Relaxed surfaces of NbN (P-6m2)

Miller indices refer to the conventional cell with roughly a = 3.0 Å, c = 2.9 Å. A slab's termination, or an adsorbate's site, needn't be the most stable one. Unless it was free, the lattice is the bulk crystal's, which may come from another functional.

A (0001) slab (10 N and 10 Nb atoms), relaxed in r2SCAN:
20
Lattice="2.9529 0 0 0 5.1145 0 0 0 29.1625" pbc="T T F"
N 1.476 4.177 7.714
Nb 1.476 2.589 8.827
Nb 0 5.098 8.768
N 0 1.727 10.289
N 1.476 4.267 10.321
Nb 0 0.01 11.701
Nb 1.476 2.562 11.704
N 0 1.713 13.148
N 1.476 4.272 13.147
Nb 0 0.008 14.581
Nb 1.476 2.565 14.581
N 0 1.713 16.015
N 1.476 4.272 16.016
Nb 0 0.01 17.461
Nb 1.476 2.562 17.459
N 1.476 4.267 18.841
N 0 1.727 18.874
Nb 1.476 2.589 20.335
Nb 0 5.098 20.394
N 1.476 4.177 21.448

A (0001) slab with N beyond the crystal's formula (5 N and 4 Nb atoms), relaxed in r2SCAN:
9
Lattice="2.9529 0 0 -1.4764 2.5573 0 0 0 26.286" pbc="T T F"
N 0 1.705 7.722
Nb 0 0 8.756
N 0 1.705 10.318
Nb 0 0 11.705
N 0 1.705 13.143
Nb 0 0 14.581
N 0 1.705 15.968
Nb 0 0 17.53
N 0 1.705 18.564

A (0001) slab with Nb beyond the crystal's formula (4 N and 5 Nb atoms), relaxed in r2SCAN:
9
Lattice="2.9529 0 0 -1.4764 2.5573 0 0 0 26.286" pbc="T T F"
Nb 0 0 7.401
N 0 1.705 8.85
Nb 0 0 10.261
N 0 1.705 11.705
Nb 0 0 13.143
N 0 1.705 14.581
Nb 0 0 16.025
N 0 1.705 17.436
Nb 0 0 18.885
